Monoclinic CuCdF5 from first principles

This crystal was derived from CuHgF5 (P-1; itself a constructed crystal) by replacing Hg by Cd.

Structure relaxed by PBEsol in the program GPAW. Also run on that structure: MS1 (VASP) and r2SCAN (VASP). Relaxed separately: the machine-learned potential SevenNet-0.

Computing times, on virtual CPUs of a shared Intel Xeon server
Method | k-points | One run
PBEsol (GPAW) | 10×10×10 | 3.7 min on 8 CPUs
MS1 (VASP) | 10×10×10 | not given
r2SCAN (VASP) | 10×10×10 | not given
HSE06 (VASP) | 6×6×6 | not given
SevenNet-0 | n/a | under 1 s on 1 CPU
PBEsol+DMFT (w2dynamics) | 10×10×10 | not given
One run is the wall time to compute the 7-atom cell from scratch, at fixed geometry with those k-points, plus any analysis of its bands, orbitals and charges, which differs between methods. DMFT's k-points and times are for primitive cells, which can have fewer atoms, and one run covers its bands and all the iterations of its loop.

A machine-learned potential finds that this structure, once disturbed, distorts and gains at least 8 meV per atom. MS1 is a meta-GGA “made simple”, with one fitted parameter. The density of states is a broadened average over interpolated bands, and can be 20% or more from the value at the Fermi level itself. The spins were started parallel, and another order may lie lower. A review of the runs doubts the band gap and spin moment per atom from HSE06 (VASP), as the run may have ended in a false, metastable or unconverged electronic or spin state.

The crystal is monoclinic (C2/m). Its primitive cell in fractional coordinates:
a, b, c = 3.783, 5.25, 5.436 Å; α, β, γ = 72.53°, 69.64°, 68.89°
F 0.5 0 0
F 0.0477 0.2509 0.6537
F 0.9523 0.7491 0.3463
F 0.2354 0.693 0.8362
F 0.7646 0.307 0.1638
Cu 0 0 0
Cd 0.5 0.5 0.5

At 0 K, SevenNet-0 finds it unstable, with imaginary vibration in a supercell of 56 atoms (down to 52i cm⁻¹).

Property | Method and value
Formation energy (eV/atom) | PBEsol gives −1.630, SevenNet-0 gives −1.655
Spin moment per atom (μB) | PBEsol gives 0.15, MS1 gives 0.28, r2SCAN gives 0.26
Volume per atom (Å³) | PBEsol gives 13.22, SevenNet-0 gives 13.89
Bulk modulus (GPa) | SevenNet-0 gives 35
Density of states at E_F (states/eV per atom) | PBEsol gives 0.19, MS1 gives 0.12, r2SCAN gives 0.18

It has no band gap in PBEsol, and the states at the Fermi level are mainly Cu d and F p. Local-orbital vdW-DF-cx in the program SIESTA has no result, as it relaxes the parent to another structure. Dynamical mean-field theory (PBEsol+DMFT in w2dynamics; U = 9.4 eV and J = 0.98 eV on Cu d; a static U of 12 eV on F p) describes the paramagnet at 600 K. Such results depend on U and J, and a gap is typically 0.6 eV off. The paramagnet is an insulator, whose states are 25% Cu d just below the gap and 90% just above. It has a gap of about 4.2 eV and unscreened d moments of up to 1.8 μB.